Relaxed point defects in Zr12N23CLi25 (P1)

Each is one defect in a periodic cell, named by the atoms that it adds and removes. Nearby atoms may have rearranged, and its site needn't be the most stable one. Unless it was free, the lattice is the bulk crystal's, which may come from another functional.

One N vacancy (C2Li50N45Zr24), relaxed in r2SCAN:
121
Lattice="5.4468 -9.872 -0.0001 0.0002 0.0002 11.3903 -10.8914 0.002 17.0853" pbc="T T T"
N 4.206 -8.226 0.941
Li 3.356 -6.591 1.898
N 1.204 -3.308 1.912
Zr -0.042 -1.661 2.816
Li 2.094 -6.559 3.799
N -1.217 -0.022 3.789
Li 3.349 -8.219 4.683
N 1.208 -4.946 4.753
Li -2.086 -1.648 4.756
Zr 0.011 -6.58 5.682
Zr -0.021 -3.319 5.713
Li 2.035 -8.228 6.647
N -1.215 -4.937 6.641
Li 2.086 -4.935 6.634
N -1.221 -1.676 6.656
N 1.212 -6.599 7.592
Li 3.346 -6.52 7.616
Li -2.098 -3.302 7.606
N 1.21 -3.321 7.597
Li -2.107 -0.069 7.619
N -4.233 -0.002 7.605
Zr 0.011 -8.215 8.54
Zr 0.007 -4.939 8.545
Zr -0.04 -1.646 8.542
Li 2.102 -9.866 9.483
N -1.198 -6.559 9.477
Li 2.094 -6.59 9.494
Li -3.365 -3.288 9.503
N -1.214 -3.291 9.502
N -1.217 -0.018 9.464
N 1.221 -8.229 10.438
Li 3.368 -8.222 10.411
Li -2.059 -8.067 10.374
N 1.213 -4.95 10.448
N -4.227 -1.64 10.442
Li -2.098 -1.649 10.449
Li -2.078 -4.936 10.456
Zr 0.065 -9.861 11.386
Zr 5.413 -9.845 11.413
Zr 0.014 -6.565 11.391
Zr 0.002 -3.285 11.383
N -1.249 -8.266 12.336
Li 2.114 -8.214 12.328
N -1.215 -4.95 12.34
N -6.717 -1.602 12.327
Li -3.399 -8.122 12.449
Li -3.342 -4.898 12.366
Li 2.092 -4.931 12.354
Li -3.348 -1.653 12.355
N -1.233 -1.672 12.36
Li 3.348 -9.858 13.302
N -4.248 -6.552 13.295
Li -2.069 -6.584 13.285
N 1.213 -6.595 13.286
N -4.24 -3.265 13.287
Li -2.092 -3.296 13.294
N -4.229 0 13.305
Li -2.027 -9.858 13.433
Zr 0.037 -8.217 14.231
Zr -5.468 -4.946 14.235
Zr -0.015 -4.935 14.237
Zr -5.434 -1.653 14.245
Li -8.836 -0.094 15.063
N -1.198 -6.562 15.176
Li -3.352 -6.488 15.173
N -6.661 -3.297 15.186
Li -3.363 -3.285 15.186
N -1.215 -3.293 15.188
N -6.7 -0.01 15.25
Li -3.35 -0.016 15.196
Li -2.052 -8.103 16.039
C -4.194 -8.256 16.147
N 1.219 -8.224 16.133
Li -7.537 -4.943 16.145
N -4.234 -4.895 16.143
Li -2.09 -4.925 16.149
Li -7.513 -1.782 16.092
N -4.234 -1.646 16.134
Li -2.729 -9.844 17.108
Zr -5.44 -6.595 17.101
Zr -5.441 -3.312 17.071
Zr -5.422 -0.009 17.084
N -1.257 -8.26 18.031
N -6.681 -4.907 18.047
Li -3.367 -4.927 18.035
Li -3.357 -1.662 18.027
N -6.715 -1.593 18.03
Li -8.834 -1.768 18.107
Li -3.374 -8.099 18.161
N -9.623 -0.033 18.926
Li -2.058 -6.554 18.971
N -4.238 -6.536 18.991
Li -7.525 -3.284 18.996
N -4.243 -3.274 18.988
Li -7.475 -0.004 19.123
Zr -5.478 -4.922 19.902
Zr -5.428 -1.65 19.932
Zr -5.445 -8.208 19.983
Li -8.837 -0.042 20.734
Li -3.348 -6.502 20.813
N -6.659 -6.569 20.881
Li -8.831 -3.325 20.878
N -6.663 -3.286 20.876
N -1.258 -9.869 20.955
Li -7.522 -4.948 21.847
N -4.224 -4.912 21.843
Li -7.513 -1.768 21.76
C -4.213 -8.249 21.865
N -9.629 -1.634 21.855
Zr -5.327 -6.497 22.727
Zr -10.812 -0.075 22.723
Li -2.616 -9.837 22.777
Zr -5.465 -3.273 22.793
N -6.663 -4.907 23.732
Li -8.814 -1.776 23.814
N -9.642 -0.022 24.635
Li -7.524 -3.312 24.702
Zr -5.352 -8.221 25.736
N -6.656 -6.578 26.559
Li -8.826 -3.313 26.569
N -9.632 -1.664 27.545
